Relaxed structures: P-62m TaN(11-20) on P42/mnm MgF2(100)

1 cell of TaN(11-20) on 2 of MgF2(100), with [0001] along [001]; the film is strained by +4.2% and +2.0% in the plane and −2.0% along its normal. The learned potential PET-MAD placed the film on the substrate, for up to three pairs of terminations. DFT then relaxed up to 6 Å on each side of the interface, with the rest of the substrate held and the rest of the film rigid, and the same atoms of each slab alone.

The strained slab of P-62m TaN(11-20) alone (15 N and 15 Ta atoms), relaxed in r2SCAN+rVV10:
30
Lattice="3.0267 0 0 0 9.1727 0 0 0 25.6" pbc="T T F"
N 3.024 0.146 7.207
N 3.024 5.73 7.208
N 3.025 2.938 7.591
Ta 1.51 1.373 8.01
Ta 1.51 4.503 8.01
Ta 3.024 7.524 8.021
N 3.024 1.126 9.66
N 3.023 4.749 9.66
N 3.024 7.524 10.059
Ta 3.024 2.938 10.572
Ta 1.51 6.001 10.617
Ta 1.511 9.046 10.616
N 3.025 0.132 12.174
N 3.023 5.744 12.174
N 3.024 2.937 12.625
Ta 1.51 1.406 13.161
Ta 1.51 4.468 13.163
Ta 3.024 7.524 13.151
N 3.024 1.157 14.741
N 3.025 4.72 14.742
N 3.023 7.528 15.139
Ta 1.51 6.015 15.689
Ta 1.511 9.038 15.692
Ta 3.023 2.939 15.807
N 3.025 0.011 17.307
N 3.021 5.88 17.298
Ta 1.511 1.513 17.944
Ta 1.507 4.388 17.956
N 3.024 2.952 18.206
Ta 3.025 7.528 18.384
